Relaxed structures from a DFT study of these cases:
- (1-ethyl-1,4-cyclohexadiene)(ethylbenzene)ruthenium adsorbed on a full inhibitor layer of acetic acid (bound by AcOH + NH2* → C2H3O2* + NH3; 4.3 per nm²) on amorphous Si3N4 with 4.3 NH2 and 4.3 NH per nm²
- the reaction [C2H3O2]* + Ru(PhEt)(Et-chd) → [C2H3O2]Ru(PhEt)* + Et-chd (Ru(PhEt)(Et-chd) = (1-ethyl-1,4-cyclohexadiene)(ethylbenzene)ruthenium) at a full inhibitor layer of acetic acid (bound by AcOH + NH2* → C2H3O2* + NH3; 4.3 per nm²) on amorphous Si3N4 with 4.3 NH2 and 4.3 NH per nm²
- the reaction Ru(PhEt)(Et-chd) → Ru(PhEt)* + Et-chd (Ru(PhEt)(Et-chd) = (1-ethyl-1,4-cyclohexadiene)(ethylbenzene)ruthenium) at a full inhibitor layer of acetic acid (bound by AcOH + NH2* → C2H3O2* + NH3; 4.3 per nm²) on amorphous Si3N4 with 4.3 NH2 and 4.3 NH per nm²
- the reaction N-H* + Ru(PhEt)(Et-chd) → N-Ru(Et-chd)(PhEt·H)* (Ru(PhEt)(Et-chd) = (1-ethyl-1,4-cyclohexadiene)(ethylbenzene)ruthenium) at a full inhibitor layer of acetic acid (bound by AcOH + NH2* → C2H3O2* + NH3; 4.3 per nm²) on amorphous Si3N4 with 4.3 NH2 and 4.3 NH per nm²
- (1-ethyl-1,4-cyclohexadiene)(ethylbenzene)ruthenium adsorbed on a full inhibitor layer of acetic acid (bound by AcOH + NH2* → C2H3O2* + NH3; 4.3 per nm²), less one molecule per cell, on amorphous Si3N4 with 4.3 NH2 and 4.3 NH per nm²
- the reaction Ru(PhEt)(Et-chd) → Ru(PhEt)* + Et-chd (Ru(PhEt)(Et-chd) = (1-ethyl-1,4-cyclohexadiene)(ethylbenzene)ruthenium) at a full inhibitor layer of acetic acid (bound by AcOH + NH2* → C2H3O2* + NH3; 4.3 per nm²), less one molecule per cell, on amorphous Si3N4 with 4.3 NH2 and 4.3 NH per nm²
- the reaction N-H* + Ru(PhEt)(Et-chd) → N-Ru(Et-chd)(PhEt·H)* (Ru(PhEt)(Et-chd) = (1-ethyl-1,4-cyclohexadiene)(ethylbenzene)ruthenium) at a full inhibitor layer of acetic acid (bound by AcOH + NH2* → C2H3O2* + NH3; 4.3 per nm²), less one molecule per cell, on amorphous Si3N4 with 4.3 NH2 and 4.3 NH per nm²

They can include metastable forms and reference structures, such as a clean host or a free molecule. Learned potentials proposed many of the starting structures, and made any amorphous part.

A slab (C8H32N42O8Si31), relaxed in r2SCAN+rVV10 with the first 39 atoms held:
121
Lattice="10.7284 0 0 0.5929 10.8538 0 0 0 25" pbc="T T F"
H 2.188 4.547 6
H 5.754 2.33 6.18
H 10.494 4.261 6.169
H 3.997 7.335 6.398
H 6.981 8.052 6.418
H 3.483 2.948 6.589
H 6.258 10.457 6.727
H 5.228 4.859 6.786
Si 1.007 4.577 6.898
H 1.956 8.568 7.009
H 10.335 1.802 7.179
N 3.734 6.919 7.282
Si 5.192 1.868 7.478
N 3.711 2.662 7.536
N 8.811 6.255 7.483
H 2.967 10.382 7.474
N 5.474 0.144 7.553
H 8.732 0.884 7.606
H 11.187 8.916 7.608
N 0.959 6.191 7.706
Si 7.428 7.49 7.714
N 8.138 0.096 7.828
Si 4.791 5.75 7.882
Si 2.231 7.385 7.867
N 10.335 8.554 8.019
N 1.193 3.546 8.275
Si 10.277 6.88 8.401
N 3.258 10.443 8.433
Si 10.619 2.415 8.501
N 6.178 6.616 8.522
Si 6.697 0.455 8.707
N 6.376 2.136 8.839
Si 2.889 3.427 8.774
Si 9.291 9.658 8.783
Si 8.696 4.95 8.914
N 7.897 8.588 8.904
N 9.094 3.269 8.985
N 3.942 4.813 9.137
N 2.371 7.853 9.543
Si 2.258 0.796 9.617
N 0.538 1.146 9.573
Si 3.478 9.263 9.639
Si 7.491 3.032 9.841
N 9.798 5.961 9.782
N 7.273 4.742 9.89
N 3.087 2.261 9.987
N 4.976 8.642 10.025
Si 6.635 8.92 10.033
Si 6.422 6.2 10.214
N 7.106 10.53 10.339
N 9.649 10.52 10.314
Si 3.939 5.086 10.831
N 3.4 10.56 10.816
Si 10.519 0.278 10.913
Si 1.97 7.065 11.103
N 7.039 7.591 11.084
N 5.013 6.289 11.242
N 2.311 5.338 11.277
Si 10.038 5.744 11.442
N 7.75 2.462 11.469
Si 8.431 10.316 11.505
Si 3.666 2.448 11.605
N 4.664 3.79 11.639
Si 4.704 7.943 11.636
N 0.948 9.694 11.639
N 11.11 7.054 11.727
N 10.529 4.103 11.786
N 3.034 7.995 12.143
N 4.736 1.25 12.18
N 10.468 1.373 12.289
Si 9.405 2.793 12.312
Si 1.442 4.223 12.305
Si 4.355 10.706 12.271
Si 10.639 8.554 12.428
N 8.958 8.844 12.367
Si 6.436 1.705 12.495
N 2.222 2.693 12.542
N 8.733 6.017 12.507
Si 7.936 7.487 12.505
H 4.887 4.096 12.584
N 5.259 9.284 12.612
N 7.387 0.359 12.886
Si 2.13 9.354 12.854
Si 1.271 1.408 13.219
H 8.578 5.344 13.254
N 2.913 10.837 13.329
H 5.605 9.172 13.554
H 7.803 10.662 13.714
O 6.234 2.688 13.859
N 8.995 3.27 13.885
O 1.292 4.891 13.86
O 6.997 7.59 13.892
N 0.872 8.736 13.878
H 8.067 3.263 14.27
O 3.491 5.061 14.264
H 9.654 3.779 14.454
H 1.001 7.978 14.533
H 9.41 0.514 14.645
O 0.925 1.944 14.74
C 2.343 5.096 14.663
C 6.784 6.723 14.913
C 5.771 2.117 15.007
O 5.57 0.928 15.097
O 7.416 5.709 15.068
H 4.725 6.938 15.266
C 9.89 0.547 15.625
C 10.733 1.772 15.725
H 4.885 3.892 15.741
H 11.112 10.511 15.691
C 5.657 7.176 15.787
H 5.695 8.252 15.955
C 5.572 3.118 16.092
C 1.937 5.339 16.079
H 1.173 6.117 16.131
H 6.519 3.62 16.303
H 9.145 0.548 16.416
H 1.467 4.425 16.458
O 10.676 2.585 16.611
H 2.797 5.607 16.686
H 5.677 6.635 16.73
H 5.188 2.626 16.981

A slab (C24H54N42O8RuSi31), relaxed in r2SCAN+rVV10 with the first 39 atoms held:
160
Lattice="10.7284 0 0 0.5929 10.8538 0 0 0 30" pbc="T T F"
H 2.188 4.547 6
H 5.754 2.33 6.18
H 10.494 4.261 6.169
H 3.997 7.335 6.398
H 6.981 8.052 6.417
H 3.483 2.948 6.589
H 6.258 10.457 6.727
H 5.228 4.859 6.786
Si 1.007 4.577 6.898
H 1.956 8.568 7.009
H 10.335 1.802 7.178
N 3.734 6.919 7.282
Si 5.192 1.868 7.478
N 3.711 2.662 7.536
N 8.811 6.255 7.483
H 2.967 10.382 7.474
N 5.474 0.144 7.553
H 8.732 0.884 7.606
H 11.187 8.916 7.608
N 0.959 6.191 7.706
Si 7.428 7.49 7.714
N 8.138 0.096 7.828
Si 4.791 5.75 7.882
Si 2.231 7.385 7.867
N 10.335 8.554 8.019
N 1.193 3.546 8.275
Si 10.277 6.88 8.401
N 3.258 10.443 8.433
Si 10.619 2.415 8.501
N 6.178 6.616 8.522
Si 6.697 0.455 8.707
N 6.376 2.136 8.839
Si 2.889 3.427 8.774
Si 9.291 9.658 8.783
Si 8.696 4.95 8.914
N 7.897 8.588 8.904
N 9.094 3.269 8.985
N 3.942 4.813 9.137
N 2.371 7.853 9.543
Si 2.257 0.796 9.613
N 0.536 1.14 9.567
Si 3.469 9.264 9.641
Si 7.488 3.033 9.834
N 9.817 5.955 9.784
N 7.274 4.744 9.892
N 3.086 2.261 9.984
N 4.967 8.646 10.031
Si 6.624 8.922 10.023
Si 6.416 6.202 10.21
N 7.108 10.527 10.336
N 9.649 10.503 10.313
Si 3.935 5.092 10.833
N 3.402 10.565 10.811
Si 10.526 0.25 10.902
Si 1.963 7.086 11.128
N 7.036 7.596 11.065
N 5.01 6.295 11.24
N 2.309 5.35 11.293
Si 10.057 5.756 11.45
N 7.753 2.456 11.459
Si 8.435 10.292 11.499
Si 3.672 2.445 11.596
N 4.666 3.789 11.631
Si 4.688 7.946 11.644
N 0.958 9.671 11.629
N 10.55 4.119 11.823
N 0.386 7.06 11.793
N 4.743 1.246 12.165
N 3.028 8.011 12.165
N 10.463 1.366 12.263
Si 9.414 2.789 12.284
Si 1.465 4.228 12.333
Si 4.356 10.704 12.261
N 8.956 8.831 12.389
Si 6.44 1.685 12.47
N 2.225 2.675 12.537
N 8.728 6.013 12.48
Si 7.923 7.481 12.479
Si 10.652 8.573 12.517
H 4.908 4.101 12.571
N 5.27 9.285 12.613
N 7.391 0.344 12.871
Si 2.11 9.371 12.905
H 8.38 5.262 13.065
Si 1.26 1.394 13.192
N 2.334 0.002 13.323
H 5.593 9.176 13.564
H 7.762 10.638 13.682
O 6.259 2.62 13.873
N 8.995 3.26 13.861
O 7.002 7.554 13.893
O 1.462 4.742 13.959
N 0.855 8.856 13.963
H 8.05 3.302 14.205
O 3.689 4.98 14.155
H 9.608 3.903 14.341
H 9.445 0.362 14.411
O 6.944 5.395 14.529
H 9.81 6.737 14.499
C 2.623 4.672 14.647
O 0.84 1.851 14.734
C 6.777 6.564 14.783
C 5.859 2.032 15.023
O 5.574 0.857 15.096
H 3.751 8.825 15.079
H 8.849 8.945 15.214
C 9.529 0.728 15.429
H 2.377 6.789 15.371
C 9.785 7.009 15.548
C 10.507 1.846 15.573
H 8.562 1.034 15.825
H 5.396 3.923 15.876
C 9.274 8.249 15.932
H 2.858 3.117 16.019
C 2.508 4.153 16.044
Ru 0.603 8.695 16.045
H 2.49 10.777 15.952
C 6.287 7.047 16.109
C 2.37 7.543 16.142
C 3.342 8.697 16.083
H 10.495 10.771 16.082
C 5.86 2.984 16.174
H 8.971 5.161 16.155
H 6.277 8.132 16.178
H 5.28 6.652 16.262
H 6.897 3.217 16.432
H 1.489 4.124 16.413
H 10.667 5.245 16.409
C 2.395 9.817 16.446
O 10.455 2.654 16.47
C 9.76 5.85 16.501
H 3.167 4.719 16.7
H 4.187 8.605 16.779
H 6.933 6.635 16.888
H 5.364 2.53 17.028
C 9.503 8.587 17.314
C 1.652 7.393 17.358
H 1.155 6.466 17.611
H 9.173 9.566 17.654
C 1.693 9.675 17.671
H 0.248 0.799 17.798
C 9.497 6.224 17.922
C 9.401 7.506 18.308
C 1.969 8.391 18.437
C 1.168 10.845 18.451
H 9.395 5.42 18.645
H 2.519 0.877 18.831
H 2.992 8.316 18.84
H 11.023 10.534 19.035
H 7.404 9.183 19.246
H 1.272 8.289 19.271
C 1.65 0.535 19.397
H 6.965 7.528 19.671
C 9.101 7.901 19.726
C 7.647 8.348 19.906
H 1.268 1.379 19.974
H 9.764 8.721 20.025
H 2.58 10.625 20.101
H 9.312 7.06 20.391
H 7.457 8.667 20.932

A slab (C24H54N42O8RuSi31), relaxed in r2SCAN+rVV10 with the first 39 atoms held:
160
Lattice="10.7284 0 0 0.5929 10.8538 0 0 0 30" pbc="T T F"
H 2.188 4.547 6
H 5.754 2.33 6.18
H 10.494 4.261 6.169
H 3.997 7.335 6.398
H 6.981 8.052 6.417
H 3.483 2.948 6.589
H 6.258 10.457 6.727
H 5.228 4.859 6.786
Si 1.007 4.577 6.898
H 1.956 8.568 7.009
H 10.335 1.802 7.178
N 3.734 6.919 7.282
Si 5.192 1.868 7.478
N 3.711 2.662 7.536
N 8.811 6.255 7.483
H 2.967 10.382 7.474
N 5.474 0.144 7.553
H 8.732 0.884 7.606
H 11.187 8.916 7.608
N 0.959 6.191 7.706
Si 7.428 7.49 7.714
N 8.138 0.096 7.828
Si 4.791 5.75 7.882
Si 2.231 7.385 7.867
N 10.335 8.554 8.019
N 1.193 3.546 8.275
Si 10.277 6.88 8.401
N 3.258 10.443 8.433
Si 10.619 2.415 8.501
N 6.178 6.616 8.522
Si 6.697 0.455 8.707
N 6.376 2.136 8.839
Si 2.889 3.427 8.774
Si 9.291 9.658 8.783
Si 8.696 4.95 8.914
N 7.897 8.588 8.904
N 9.094 3.269 8.985
N 3.942 4.813 9.137
N 2.371 7.853 9.543
Si 2.257 0.796 9.613
N 0.536 1.14 9.566
Si 3.469 9.264 9.641
Si 7.488 3.033 9.834
N 9.817 5.955 9.784
N 7.274 4.743 9.892
N 3.086 2.261 9.984
N 4.967 8.646 10.031
Si 6.624 8.922 10.023
Si 6.416 6.202 10.21
N 7.108 10.527 10.336
N 9.649 10.503 10.313
Si 3.934 5.092 10.833
N 3.402 10.566 10.811
Si 10.526 0.25 10.901
Si 1.963 7.086 11.128
N 7.037 7.595 11.065
N 5.01 6.295 11.239
N 2.309 5.35 11.293
Si 10.057 5.756 11.45
N 7.752 2.456 11.459
Si 8.434 10.292 11.499
Si 3.672 2.445 11.597
N 4.665 3.79 11.632
Si 4.688 7.946 11.644
N 0.959 9.67 11.628
N 10.549 4.118 11.823
N 0.385 7.06 11.792
N 4.743 1.246 12.165
N 3.027 8.012 12.165
N 10.463 1.366 12.263
Si 9.413 2.788 12.284
Si 1.465 4.229 12.333
Si 4.355 10.704 12.261
N 8.955 8.831 12.389
Si 6.439 1.685 12.47
N 2.225 2.676 12.538
N 8.728 6.013 12.48
Si 7.923 7.481 12.478
Si 10.652 8.573 12.517
H 4.907 4.101 12.572
N 5.27 9.285 12.613
N 7.391 0.345 12.871
Si 2.109 9.371 12.904
H 8.381 5.262 13.066
Si 1.259 1.394 13.192
N 2.334 0.002 13.323
H 5.592 9.175 13.565
H 7.762 10.638 13.682
O 6.258 2.62 13.873
N 8.994 3.257 13.862
O 7.001 7.554 13.893
O 1.462 4.743 13.958
N 0.854 8.857 13.962
H 8.048 3.303 14.204
O 3.689 4.984 14.158
H 9.609 3.896 14.344
H 9.453 0.348 14.413
O 6.944 5.395 14.53
H 9.804 6.751 14.5
C 2.623 4.671 14.647
O 0.837 1.851 14.734
C 6.776 6.564 14.783
C 5.86 2.032 15.023
O 5.575 0.856 15.097
H 3.738 8.815 15.067
H 8.84 8.956 15.215
C 9.536 0.714 15.431
H 2.355 6.786 15.372
C 9.779 7.021 15.549
C 10.504 1.841 15.572
H 8.567 1.011 15.829
H 5.398 3.922 15.879
C 9.267 8.261 15.934
H 2.498 10.778 15.948
H 2.857 3.11 16.011
C 2.506 4.145 16.042
Ru 0.596 8.705 16.046
C 6.287 7.048 16.109
C 2.356 7.542 16.14
C 3.334 8.691 16.073
H 10.511 10.762 16.085
C 5.862 2.983 16.175
H 8.971 5.169 16.153
H 6.273 8.132 16.176
H 5.282 6.649 16.263
H 6.9 3.217 16.431
H 1.486 4.114 16.409
H 10.667 5.262 16.408
C 2.397 9.819 16.442
O 10.445 2.651 16.466
C 9.756 5.862 16.5
H 3.163 4.709 16.702
H 4.182 8.595 16.765
H 6.935 6.639 16.887
H 5.369 2.528 17.03
C 9.494 8.598 17.316
C 1.642 7.399 17.359
H 1.14 6.477 17.617
H 9.164 9.577 17.657
C 1.698 9.683 17.669
H 0.277 0.816 17.798
C 9.491 6.234 17.922
C 9.393 7.517 18.308
C 1.967 8.398 18.436
C 0.595 0.005 18.451
H 9.389 5.429 18.644
H 2.556 0.856 18.826
H 2.989 8.318 18.84
H 11.042 10.558 19.038
H 7.392 9.187 19.248
H 1.27 8.302 19.27
C 1.68 0.534 19.394
H 6.957 7.53 19.669
C 9.092 7.909 19.726
C 7.637 8.351 19.907
H 1.313 1.389 19.964
H 9.753 8.73 20.026
H 2.596 10.623 20.103
H 9.305 7.068 20.391
H 7.445 8.667 20.934

A slab (C8H32N42O8Si31), relaxed in r2SCAN+rVV10 with the first 39 atoms held:
121
Lattice="10.7284 0 0 0.5929 10.8538 0 0 0 25" pbc="T T F"
H 2.188 4.547 6
H 5.754 2.33 6.18
H 10.494 4.261 6.169
H 3.997 7.335 6.398
H 6.981 8.052 6.418
H 3.483 2.948 6.589
H 6.258 10.457 6.727
H 5.228 4.859 6.786
Si 1.007 4.577 6.898
H 1.956 8.568 7.009
H 10.335 1.802 7.179
N 3.734 6.919 7.282
Si 5.192 1.868 7.478
N 3.711 2.662 7.536
N 8.811 6.255 7.483
H 2.967 10.382 7.474
N 5.474 0.144 7.553
H 8.732 0.884 7.606
H 11.187 8.916 7.608
N 0.959 6.191 7.706
Si 7.428 7.49 7.714
N 8.138 0.096 7.828
Si 4.791 5.75 7.882
Si 2.231 7.385 7.867
N 10.335 8.554 8.019
N 1.193 3.546 8.275
Si 10.277 6.88 8.401
N 3.258 10.443 8.433
Si 10.619 2.415 8.501
N 6.178 6.616 8.522
Si 6.697 0.455 8.707
N 6.376 2.136 8.839
Si 2.889 3.427 8.774
Si 9.291 9.658 8.783
Si 8.696 4.95 8.914
N 7.897 8.588 8.904
N 9.094 3.269 8.985
N 3.942 4.813 9.137
N 2.371 7.853 9.543
Si 2.26 0.795 9.617
N 0.538 1.141 9.568
Si 3.483 9.262 9.636
Si 7.491 3.034 9.837
N 9.797 5.962 9.787
N 7.271 4.742 9.883
N 3.085 2.262 9.991
N 4.978 8.637 10.028
Si 6.638 8.917 10.035
Si 6.419 6.197 10.212
N 7.106 10.528 10.34
N 9.644 10.517 10.317
Si 3.933 5.091 10.829
N 3.412 10.559 10.813
Si 10.519 0.272 10.907
Si 1.963 7.07 11.103
N 7.055 7.579 11.076
N 5.011 6.292 11.24
N 2.301 5.341 11.271
Si 10.038 5.74 11.445
N 7.756 2.482 11.467
Si 8.423 10.317 11.512
Si 3.672 2.451 11.607
N 4.66 3.796 11.63
Si 4.693 7.941 11.639
N 0.955 9.687 11.625
N 11.108 7.052 11.746
N 10.52 4.102 11.809
N 3.027 7.997 12.146
N 4.745 1.256 12.182
N 10.488 1.366 12.281
Si 9.398 2.758 12.323
Si 1.439 4.225 12.304
Si 4.374 10.707 12.263
Si 10.639 8.565 12.432
N 8.957 8.846 12.375
Si 6.447 1.727 12.507
N 2.223 2.701 12.547
N 8.716 5.994 12.504
Si 7.942 7.484 12.496
H 4.907 4.098 12.57
N 5.264 9.276 12.608
N 7.361 0.355 12.874
Si 2.132 9.364 12.85
Si 1.29 1.397 13.192
N 2.93 10.839 13.32
H 8.77 5.501 13.389
H 5.637 9.171 13.541
O 6.201 2.77 13.811
H 7.95 10.758 13.775
N 8.945 3.023 13.936
O 1.339 4.901 13.87
O 6.999 7.553 13.891
N 0.864 8.783 13.88
O 3.539 5.277 14.14
H 8.166 3.602 14.199
H 9.65 2.954 14.65
C 2.403 5.3 14.568
H 0.973 8.074 14.591
O 0.745 1.786 14.731
C 5.836 2.252 15.012
C 6.973 6.776 14.992
O 5.728 1.062 15.194
O 7.786 5.911 15.224
H 4.898 6.841 15.328
H 4.924 4.05 15.647
O 2.665 2.454 15.706
C 1.484 2.223 15.769
C 5.81 7.117 15.867
C 5.631 3.316 16.036
C 2.057 5.768 15.953
H 0.985 5.895 16.088
H 5.781 8.192 16.057
H 6.577 3.836 16.207
H 2.584 6.698 16.169
H 2.423 5.014 16.654
H 10.646 3.213 16.817
H 5.864 6.563 16.8
C 0.634 2.406 16.993
H 5.256 2.875 16.954
H 10.784 1.502 17.181
H 1.254 2.652 17.85

A slab (C16H42N42O8RuSi31), relaxed in r2SCAN+rVV10 with the first 39 atoms held:
140
Lattice="10.7284 0 0 0.5929 10.8538 0 0 0 30" pbc="T T F"
H 2.188 4.547 6
H 5.754 2.33 6.18
H 10.494 4.261 6.169
H 3.997 7.335 6.398
H 6.981 8.052 6.417
H 3.483 2.948 6.589
H 6.258 10.457 6.727
H 5.228 4.859 6.786
Si 1.007 4.577 6.898
H 1.956 8.568 7.009
H 10.335 1.802 7.178
N 3.734 6.919 7.282
Si 5.192 1.868 7.478
N 3.711 2.662 7.536
N 8.811 6.255 7.483
H 2.967 10.382 7.474
N 5.474 0.144 7.553
H 8.732 0.884 7.606
H 11.187 8.916 7.608
N 0.959 6.191 7.706
Si 7.428 7.49 7.714
N 8.138 0.096 7.828
Si 4.791 5.75 7.882
Si 2.231 7.385 7.867
N 10.335 8.554 8.019
N 1.193 3.546 8.275
Si 10.277 6.88 8.401
N 3.258 10.443 8.433
Si 10.619 2.415 8.501
N 6.178 6.616 8.522
Si 6.697 0.455 8.707
N 6.376 2.136 8.839
Si 2.889 3.427 8.774
Si 9.291 9.658 8.783
Si 8.696 4.95 8.914
N 7.897 8.588 8.904
N 9.094 3.269 8.985
N 3.942 4.813 9.137
N 2.371 7.853 9.543
Si 2.262 0.799 9.616
N 0.546 1.139 9.553
Si 3.466 9.268 9.651
Si 7.489 3.035 9.831
N 9.807 5.953 9.776
N 7.269 4.742 9.88
N 3.095 2.258 9.984
N 4.97 8.662 10.044
Si 6.632 8.923 10.031
Si 6.415 6.196 10.211
N 7.109 10.532 10.337
N 9.655 10.518 10.301
Si 3.929 5.079 10.83
N 3.385 10.573 10.845
Si 10.526 0.271 10.89
Si 1.968 7.064 11.105
N 7.014 7.592 11.085
N 5.002 6.284 11.229
N 2.3 5.333 11.275
Si 10.044 5.748 11.435
N 7.749 2.474 11.458
Si 8.437 10.329 11.494
Si 3.662 2.437 11.608
N 4.651 3.784 11.643
Si 4.708 7.933 11.644
N 0.965 9.702 11.641
N 11.107 7.062 11.723
N 10.524 4.112 11.808
N 4.742 1.243 12.179
N 10.459 1.377 12.232
N 3.034 7.988 12.152
Si 9.404 2.783 12.288
Si 1.444 4.213 12.31
N 8.95 8.849 12.325
Si 4.378 10.691 12.284
Si 10.627 8.569 12.415
Si 6.442 1.718 12.486
N 2.206 2.67 12.53
N 8.712 6 12.46
Si 7.939 7.491 12.483
H 4.877 4.097 12.585
N 5.28 9.263 12.635
N 7.415 0.385 12.875
Si 2.122 9.331 12.882
Si 1.23 1.396 13.199
H 8.59 5.286 13.177
N 2.945 10.807 13.413
H 5.495 9.137 13.618
H 7.844 10.684 13.702
O 6.214 2.727 13.838
N 8.99 3.303 13.878
O 1.352 4.844 13.885
O 7.046 7.438 13.91
N 0.828 8.755 13.865
O 3.558 5.152 14.185
H 8.359 2.713 14.4
H 9.827 3.437 14.437
C 2.433 5.084 14.638
H 0.867 8.032 14.566
O 0.659 1.712 14.687
O 5.636 0.913 15.016
C 5.737 2.117 14.952
C 7.708 6.991 15.018
H 3.5 7.784 14.991
O 8.852 7.291 15.25
H 7.015 5.069 15.297
H 5.763 8.592 15.642
O 2.743 1.865 15.698
H 4.945 3.954 15.687
C 1.491 1.451 15.813
C 6.89 6.03 15.807
H 5.828 6.266 15.778
C 3.592 8.48 15.821
Ru 3.281 10.655 15.773
H 7.615 9.913 15.957
C 5.418 3.052 16.069
C 2.112 5.215 16.093
C 4.9 8.941 16.189
H 1.099 5.581 16.253
H 1.485 8.361 16.407
H 2.191 4.208 16.512
H 6.351 3.329 16.57
H 2.843 5.852 16.585
C 2.455 8.794 16.605
H 4.755 2.549 16.766
H 7.262 5.943 16.825
C 0.696 1.825 17.041
H 0.339 2.857 16.952
C 7.605 9.781 17.039
H 10.551 1.179 17.141
C 5.05 9.894 17.189
H 7.658 8.712 17.251
H 8.516 10.237 17.431
H 5.801 0.641 17.524
C 2.59 9.8 17.587
C 6.377 10.412 17.668
C 3.86 10.402 17.807
H 1.312 1.745 17.936
H 1.723 10.14 18.14
H 3.357 0.357 18.526
H 6.402 10.255 18.754
